Relaxed crystal structures

Ca3PbSe4 (Pmmm), relaxed in r2SCAN:
{"group": "Pmmm", "cell": {"a": 4.239, "b": 6.011, "c": 8.516}, "sites": [["Ca", "1a", 0, 0, 0], ["Ca", "2t", 0.5, 0.5, 0.2477], ["Pb", "1c", 0, 0, 0.5], ["Se", "1e", 0, 0.5, 0], ["Se", "1g", 0, 0.5, 0.5], ["Se", "2s", 0.5, 0, 0.2399]]}

Ca3PbSe4 (R-3m), relaxed in r2SCAN:
{"group": "R-3m", "cell": {"a": 4.234, "c": 41.817}, "sites": [["Pb", "3a", 0, 0, 0], ["Ca", "3b", 0, 0, 0.5], ["Ca", "6c", 0, 0, 0.2481], ["Se", "6c", 0, 0, 0.3783], ["Se", "6c", 0, 0, 0.126]]}

Ca3MgTe4 (Cmmm), relaxed in r2SCAN:
{"group": "Cmmm", "cell": {"a": 8.88, "b": 12.569, "c": 4.438}, "sites": [["Ca", "2a", 0, 0, 0], ["Ca", "4f", 0.25, 0.25, 0.5], ["Mg", "2b", 0.5, 0, 0], ["Te", "4h", 0.2632, 0, 0.5], ["Te", "4i", 0, 0.2557, 0]]}

Ca3MgTe4 (R-3m), relaxed in r2SCAN:
{"group": "R-3m", "cell": {"a": 4.432, "c": 43.573}, "sites": [["Mg", "3a", 0, 0, 0], ["Ca", "3b", 0, 0, 0.5], ["Ca", "6c", 0, 0, 0.2524], ["Te", "6c", 0, 0, 0.3707], ["Te", "6c", 0, 0, 0.1238]]}
